Relaxed surfaces of Ge2Sb2Se5 (P-3m1)

Miller indices refer to the conventional cell with roughly a = 4.0 Å, c = 16.6 Å. A slab's termination, or an adsorbate's site, needn't be the most stable one. Unless it was free, the lattice is the bulk crystal's, which may come from another functional.

A (0001) slab (Ge2Sb2Se5), relaxed in r2SCAN:
9
Lattice="4.0162 0 0 -2.0081 3.4781 0 0 0 27.6229" pbc="T T F"
Se 2.008 1.159 7.143
Sb 0 0 8.673
Se 0 2.319 10.607
Ge 2.008 1.159 12.18
Se 0 0 13.811
Ge 0 2.319 15.443
Se 2.008 1.159 17.016
Sb 0 0 18.95
Se 0 2.319 20.48
